Relaxed point defects in Sb2AsS2 (C2/m)

Each is one defect in a periodic cell, named by the atoms that it adds and removes. Nearby atoms may have rearranged, and its site needn't be the most stable one. Unless it was free, the lattice is the bulk crystal's, which may come from another functional.

One interstitial O atom (As10OS20Sb20, charge -2), loosely relaxed in r2SCAN+rVV10:
51
Lattice="10.8852 0 -0.1349 5.4426 -9.8759 -0.0675 -5.3481 0 -11.3475" pbc="T T T"
S 3.983 -6.225 -10.672
S -0.867 -3.949 -10.721
S 3.974 -1.637 -10.713
S 9.47 -7.842 -10.646
S -1.424 -0.031 -10.515
Sb 1.568 -5.859 -10.373
Sb 1.573 -2.027 -10.388
Sb 1.608 -9.861 -10.263
Sb 7.069 -7.889 -10.334
Sb 7.331 -3.916 -10.204
O 5.355 -3.919 -10.132
S 7.265 -9.838 -8.507
S 1.971 -3.922 -8.543
S 1.813 -7.877 -8.436
S 7.273 -5.949 -8.402
S 7.273 -1.885 -8.37
Sb 9.633 -9.862 -7.761
Sb 4.191 -7.88 -7.678
Sb 9.682 -5.924 -7.711
Sb 4.355 -3.942 -7.65
Sb -1.21 -1.945 -7.57
As 9.368 -7.909 -5.916
As 9.389 -3.938 -5.894
As 3.911 -1.946 -5.861
As 3.914 -9.823 -5.829
As 3.903 -5.916 -5.845
As 12.372 -9.859 -5.714
As 6.95 -7.87 -5.643
As 1.492 -5.864 -5.603
As 6.98 -3.939 -5.601
As 1.5 -1.993 -5.606
Sb 12.074 -7.84 -3.916
Sb 6.76 -5.916 -3.774
Sb 6.73 -1.947 -3.784
Sb 1.2 -0.007 -3.803
Sb 1.264 -3.932 -3.725
S 3.583 -7.808 -3.149
S 9.117 -5.982 -3.109
S 3.684 -3.932 -3.057
S 9.104 -1.909 -3.126
S 3.578 -0.069 -3.106
Sb 14.735 -9.845 -1.502
Sb 9.307 -7.911 -1.393
Sb 3.975 -5.863 -1.175
Sb 3.967 -1.985 -1.173
S 12.309 -9.748 -1.112
S 6.885 -7.979 -1.004
S 12.43 -5.801 -0.941
S 7.244 -3.929 -0.807
S 1.536 -2.021 -0.796
Sb 9.788 -3.943 -0.629

One interstitial O atom (As10OS20Sb20), loosely relaxed in r2SCAN+rVV10:
51
Lattice="10.8852 0 -0.1349 5.4426 -9.8759 -0.0675 -5.3481 0 -11.3475" pbc="T T T"
S 9.448 -7.916 -10.676
S 3.944 -5.992 -10.697
S 4.005 -9.855 -10.637
S 4.036 -1.955 -10.627
S -1.415 -3.944 -10.549
Sb 7.052 -3.982 -10.38
Sb 7.035 -7.949 -10.303
Sb 1.531 -5.981 -10.345
Sb 1.623 -2.007 -10.297
Sb -3.849 -0.049 -10.208
S 7.295 -9.826 -8.459
S 1.818 -7.896 -8.459
S 7.32 -5.921 -8.51
S 1.876 -4.051 -8.523
S 7.298 -1.943 -8.518
Sb 4.313 -4.34 -8.049
Sb 4.208 -7.926 -7.696
Sb 9.703 -5.834 -7.74
Sb 9.669 -9.675 -7.633
Sb -1.199 -1.935 -7.647
O 4.305 -2.545 -7.261
As 3.936 -9.865 -5.874
As 9.367 -7.71 -5.87
As 3.924 -5.929 -5.902
As 9.371 -3.866 -5.939
As 12.406 -9.834 -5.722
As 6.952 -3.908 -5.696
As 3.945 -1.687 -5.707
As 6.948 -7.832 -5.636
As 1.51 -5.888 -5.61
As 1.518 -1.939 -5.595
Sb 12.103 -7.856 -3.907
Sb 6.647 -1.952 -3.864
Sb 6.655 -9.839 -3.826
Sb 6.664 -5.856 -3.831
Sb 1.232 -3.919 -3.782
S 9.059 -5.872 -3.12
S 3.629 -3.964 -3.051
S 9.064 -1.967 -3.115
S 3.603 -0.039 -3.065
S 3.615 -7.885 -3.046
Sb 9.324 -7.906 -1.288
Sb 9.34 -3.918 -1.312
Sb 3.88 -5.948 -1.215
Sb 3.894 -1.999 -1.229
Sb 9.336 -0.004 -1.244
S 6.912 -7.931 -1.053
S 12.355 -5.911 -1.001
S 6.914 -3.899 -0.933
S 1.477 -1.991 -0.877
S 6.915 -0.001 -0.921

One interstitial O atom (As10OS20Sb20, charge -1, atomic moments summing to 0.7 μB), loosely relaxed in r2SCAN+rVV10:
51
Lattice="10.8852 0 -0.1349 5.4426 -9.8759 -0.0675 -5.3481 0 -11.3475" pbc="T T T"
S 9.471 -7.841 -10.654
S 3.95 -1.702 -10.654
S 3.93 -6.164 -10.623
S -0.988 -3.911 -10.65
S -1.419 -0.035 -10.527
Sb 1.613 -9.851 -10.306
Sb 7.074 -7.92 -10.343
Sb 1.513 -5.879 -10.329
Sb 1.539 -2.004 -10.347
O 5.443 -3.925 -10.161
Sb 7.379 -3.945 -10.247
S 7.274 -9.811 -8.487
S 7.325 -5.846 -8.455
S 1.93 -3.918 -8.515
S 7.339 -2.015 -8.466
S 1.803 -7.911 -8.442
Sb 9.653 -9.861 -7.761
Sb 4.183 -7.891 -7.696
Sb 9.732 -5.901 -7.695
Sb 4.326 -3.938 -7.67
Sb -1.164 -1.974 -7.564
As 3.925 -9.84 -5.851
As 9.382 -7.898 -5.93
As 3.91 -5.919 -5.867
As 9.405 -3.939 -5.862
As 3.916 -1.953 -5.863
As 6.959 -7.852 -5.672
As 6.946 0 -5.658
As 1.502 -5.873 -5.618
As 6.991 -3.926 -5.594
As 1.507 -1.969 -5.612
Sb 6.655 -9.861 -3.88
Sb 12.063 -7.856 -3.949
Sb 6.764 -5.917 -3.786
Sb 1.239 -3.925 -3.752
Sb 6.751 -1.939 -3.778
S 3.582 -7.824 -3.121
S 9.113 -5.977 -3.089
S 3.665 -3.936 -3.067
S 9.115 -1.912 -3.096
S 3.596 -0.032 -3.098
Sb 14.741 -9.863 -1.476
Sb 9.312 -7.871 -1.385
Sb 3.958 -5.904 -1.232
Sb 3.969 -1.949 -1.21
S 12.32 -9.752 -1.07
S 6.889 -7.979 -0.976
S 12.437 -5.782 -0.931
S 7.145 -3.91 -0.783
S 1.55 -2.065 -0.783
Sb 9.723 -3.935 -0.6
